Relaxed structures from a DFT study of atomic F adsorbed on bare InP(110)

They can include metastable forms and reference structures, such as a clean host or a free molecule. Learned potentials proposed many of the starting structures, and made any amorphous part.

A slab (FIn30P30, net moment 1 μB), relaxed in r2SCAN+rVV10 with the first 24 atoms held:
61
Lattice="12.4857 0 0 0 11.7716 0 0 0 26" pbc="T T F"
P 2.082 1.655 5
P 6.243 1.657 5.001
P 10.404 1.655 5
P 2.081 7.543 5.002
P 6.243 7.545 5.001
P 10.405 7.543 5.002
In 0 0.414 5.651
In 4.163 0.413 5.651
In 8.323 0.413 5.651
In 0 6.3 5.651
In 4.162 6.301 5.651
In 8.323 6.301 5.651
In 2.083 2.927 7.23
In 6.243 2.928 7.231
In 10.403 2.927 7.23
In 2.08 8.813 7.234
In 6.243 8.815 7.232
In 10.406 8.813 7.234
P 0 4.403 7.308
P 4.162 4.407 7.311
P 8.323 4.407 7.311
P 0 10.293 7.313
P 4.161 10.292 7.313
P 8.325 10.292 7.313
In 4.157 0.015 9.396
In 8.321 0.015 9.393
P 2.074 1.51 9.389
P 6.241 1.516 9.4
P 10.412 1.5 9.381
In 0.007 5.885 9.397
In 4.145 5.892 9.398
In 8.334 5.893 9.385
P 2.078 7.395 9.389
P 6.24 7.37 9.36
P 10.41 7.388 9.392
In 0.005 11.769 9.397
P 8.334 4.365 11.436
In 6.219 8.856 11.45
In 10.434 2.906 11.54
P 0.009 4.417 11.49
P 4.157 4.433 11.458
In 10.412 8.818 11.539
P 0.018 10.271 11.467
P 4.142 10.31 11.491
P 8.324 10.287 11.473
In 2.097 2.925 11.553
In 6.206 2.93 11.576
In 2.1 8.766 11.573
In 0.014 0.401 13.119
In 8.316 0.428 13.121
In 8.485 6.216 13.113
In 4.157 0.448 13.159
In 0.012 6.304 13.17
P 6.188 7.199 13.392
In 3.896 5.929 13.517
P 10.413 1.641 13.767
P 2.066 1.671 13.792
P 6.252 1.668 13.805
P 2.041 7.588 13.83
P 10.423 7.573 13.808
F 4.089 4.622 14.988

A slab (FIn30P30, net moment 1 μB), relaxed in r2SCAN+rVV10 with the first 24 atoms held:
61
Lattice="12.4857 0 0 0 11.7716 0 0 0 26" pbc="T T F"
P 2.082 1.655 5
P 6.243 1.657 5.001
P 10.404 1.655 5
P 2.081 7.543 5.002
P 6.243 7.545 5.001
P 10.405 7.543 5.002
In 0 0.414 5.651
In 4.163 0.413 5.651
In 8.323 0.413 5.651
In 0 6.3 5.651
In 4.162 6.301 5.651
In 8.323 6.301 5.651
In 2.083 2.927 7.23
In 6.243 2.928 7.231
In 10.403 2.927 7.23
In 2.08 8.813 7.234
In 6.243 8.815 7.232
In 10.406 8.813 7.234
P 0 4.403 7.308
P 4.162 4.407 7.311
P 8.323 4.407 7.311
P 0 10.293 7.313
P 4.161 10.292 7.313
P 8.325 10.292 7.313
In 4.141 0.008 9.381
In 12.48 0.004 9.402
P 2.074 1.513 9.399
P 6.245 1.47 9.353
P 10.405 1.506 9.386
In 4.161 5.903 9.392
In 8.333 5.901 9.393
In 12.48 5.88 9.395
P 2.07 7.388 9.383
P 6.246 7.398 9.396
P 10.413 7.398 9.392
In 8.346 11.763 9.418
In 6.26 2.962 11.412
P 4.158 10.254 11.433
In 2.071 2.946 11.549
P 4.163 4.411 11.479
P 8.342 4.408 11.481
P 12.454 4.386 11.47
In 2.05 8.803 11.535
In 10.369 8.833 11.54
P 12.473 10.31 11.498
P 8.322 10.354 11.522
In 10.377 2.852 11.58
In 6.294 8.824 11.553
In 3.994 0.33 13.102
In 4.164 6.325 13.123
In 8.322 6.311 13.14
In 12.47 6.294 13.113
In 12.476 0.438 13.171
P 6.32 1.333 13.431
In 8.584 11.699 13.735
P 2.071 1.696 13.816
P 10.444 1.699 13.844
P 2.067 7.54 13.768
P 6.243 7.557 13.786
P 10.404 7.554 13.774
F 6.192 2.348 14.691
